Relaxed structures from a DFT study of N at the (20-21)[1-210] symmetric tilt grain boundary in hcp Ru

They can include metastable forms and reference structures, such as a clean host or a free molecule. Learned potentials proposed many of the starting structures, and made any amorphous part.

A bicrystal and its third vector (NRu132), relaxed in r2SCAN:
133
Lattice="8.1123 0 0 -4.0562 8.8405 0 0 0 25.1384" pbc="T T T"
Ru 1.35 1.645 0
Ru 4.055 1.642 0
Ru 6.758 1.642 0
Ru -1.353 8.217 0
Ru 1.35 8.218 0
Ru 4.054 8.217 0
Ru -1.353 4.107 1.174
Ru 1.35 4.108 1.175
Ru 4.054 4.107 1.174
Ru -2.706 6.347 1.33
Ru -0.001 6.347 1.331
Ru 2.702 6.347 1.331
Ru -2.705 8.838 2.204
Ru -0.002 8.839 2.204
Ru 2.703 8.839 2.204
Ru 0 2.244 2.369
Ru 2.702 2.244 2.369
Ru 5.407 2.244 2.369
Ru -0.002 4.71 3.386
Ru 2.704 4.71 3.386
Ru 5.407 4.712 3.386
Ru -1.354 6.992 3.521
Ru 1.351 6.992 3.522
Ru 4.056 6.992 3.521
Ru -0.002 0.611 4.482
Ru 2.703 0.611 4.481
Ru 5.407 0.609 4.482
Ru 1.351 2.861 4.666
Ru 4.055 2.861 4.665
Ru 6.759 2.861 4.665
Ru -1.352 5.346 5.612
Ru 1.351 5.343 5.617
Ru 4.054 5.346 5.612
Ru -2.704 7.61 5.811
Ru -0.001 7.606 5.811
Ru 2.705 7.606 5.811
Ru 1.351 1.228 6.733
Ru 4.057 1.227 6.726
Ru 6.757 1.227 6.726
Ru -0.004 3.485 6.921
Ru 2.707 3.485 6.921
Ru 5.408 3.484 6.904
Ru -2.705 5.974 7.872
Ru -0.004 5.974 7.869
Ru 2.707 5.974 7.869
Ru 1.352 8.223 8.047
Ru -1.351 8.227 8.062
Ru 4.055 8.228 8.062
Ru -0.002 1.848 9.026
Ru 2.705 1.847 9.026
Ru 5.407 1.833 9.016
Ru 1.352 4.131 9.136
Ru -1.359 4.124 9.16
Ru 4.062 4.123 9.161
Ru -1.36 6.604 10.165
Ru 1.351 6.617 10.151
Ru 4.062 6.603 10.164
Ru -2.705 8.83 10.346
Ru -0.003 8.828 10.352
Ru 2.706 8.829 10.351
Ru 1.351 2.44 11.188
Ru 4.077 2.47 11.224
Ru 6.737 2.47 11.224
Ru -0.053 4.745 11.308
Ru 2.755 4.745 11.308
Ru 5.408 4.73 11.376
Ru -0.017 0.597 12.57
Ru 2.718 0.597 12.57
Ru 5.407 0.593 12.57
N 1.35 3.992 12.57
Ru -2.706 7.186 12.568
Ru -0.006 7.154 12.568
Ru 2.707 7.154 12.568
Ru -0.055 4.745 13.832
Ru 2.754 4.745 13.832
Ru 5.406 4.73 13.763
Ru 1.35 2.439 13.949
Ru 4.076 2.47 13.914
Ru 6.737 2.469 13.914
Ru -2.707 8.829 14.793
Ru -0.005 8.828 14.787
Ru 2.704 8.827 14.787
Ru -1.361 6.603 14.975
Ru 1.35 6.617 14.989
Ru 4.061 6.603 14.974
Ru -1.361 4.122 15.978
Ru 1.349 4.13 16.003
Ru 4.059 4.122 15.979
Ru -0.004 1.846 16.112
Ru 2.703 1.846 16.112
Ru 5.406 1.832 16.121
Ru -1.354 8.227 17.077
Ru 1.349 8.223 17.092
Ru 4.052 8.227 17.078
Ru -2.706 5.973 17.266
Ru -0.006 5.975 17.269
Ru 2.705 5.974 17.269
Ru -0.006 3.485 18.218
Ru 2.705 3.485 18.218
Ru 5.406 3.484 18.235
Ru 1.35 1.227 18.405
Ru 4.056 1.226 18.413
Ru 6.756 1.227 18.413
Ru -2.707 7.61 19.328
Ru -0.004 7.606 19.328
Ru 2.703 7.606 19.328
Ru -1.353 5.346 19.526
Ru 1.35 5.343 19.52
Ru 4.053 5.346 19.526
Ru 1.35 2.861 20.473
Ru 4.054 2.86 20.474
Ru 6.758 2.86 20.474
Ru -0.001 0.61 20.657
Ru 2.703 0.61 20.656
Ru 5.407 0.608 20.655
Ru -1.355 6.993 21.619
Ru 1.35 6.993 21.617
Ru 4.055 6.993 21.618
Ru -0.003 4.71 21.752
Ru 2.703 4.71 21.752
Ru 5.406 4.713 21.752
Ru -0.001 2.243 22.77
Ru 2.701 2.243 22.769
Ru 5.406 2.244 22.768
Ru -2.706 8.838 22.935
Ru -0.002 8.839 22.935
Ru 2.703 8.839 22.935
Ru -2.706 6.347 23.809
Ru -0.001 6.347 23.808
Ru 2.702 6.347 23.808
Ru -1.353 4.107 23.964
Ru 1.35 4.108 23.963
Ru 4.054 4.107 23.964

A bicrystal and its third vector (NRu44), relaxed in r2SCAN:
45
Lattice="2.7041 0 0 -1.352 8.8405 0 -0.0002 0 25.2591" pbc="T T T"
Ru 1.352 1.647 0
Ru 1.352 8.228 0
Ru 1.351 4.116 1.173
Ru -0.001 6.356 1.33
Ru 1.351 0.006 2.207
Ru -0.001 2.251 2.368
Ru -0.001 4.721 3.388
Ru 1.351 7.003 3.521
Ru -0.001 0.618 4.487
Ru 1.351 2.869 4.661
Ru 1.351 5.353 5.614
Ru -0.001 7.616 5.814
Ru 1.351 1.237 6.73
Ru -0.001 3.494 6.905
Ru -0.001 5.987 7.869
Ru 1.351 8.237 8.063
Ru -0.001 1.85 9.029
Ru 1.351 4.138 9.137
Ru 1.351 6.633 10.156
Ru -0.001 8.813 10.385
Ru 1.351 2.413 11.208
Ru -0.001 4.754 11.304
Ru -0.001 0.579 12.63
N 1.351 3.927 12.63
Ru -0.001 7.176 12.63
Ru -0.001 4.754 13.956
Ru 1.352 2.413 14.052
Ru 0 8.813 14.875
Ru 1.352 6.633 15.104
Ru 1.352 4.138 16.123
Ru 0 1.849 16.231
Ru 1.352 8.237 17.197
Ru 0 5.986 17.39
Ru 0 3.494 18.355
Ru 1.352 1.236 18.53
Ru 0 7.615 19.446
Ru 1.352 5.353 19.645
Ru 1.352 2.868 20.598
Ru 0 0.618 20.773
Ru 1.352 7.002 21.739
Ru 0 4.721 21.872
Ru 0 2.25 22.892
Ru 1.352 0.006 23.053
Ru 0 6.355 23.93
Ru 1.352 4.116 24.087
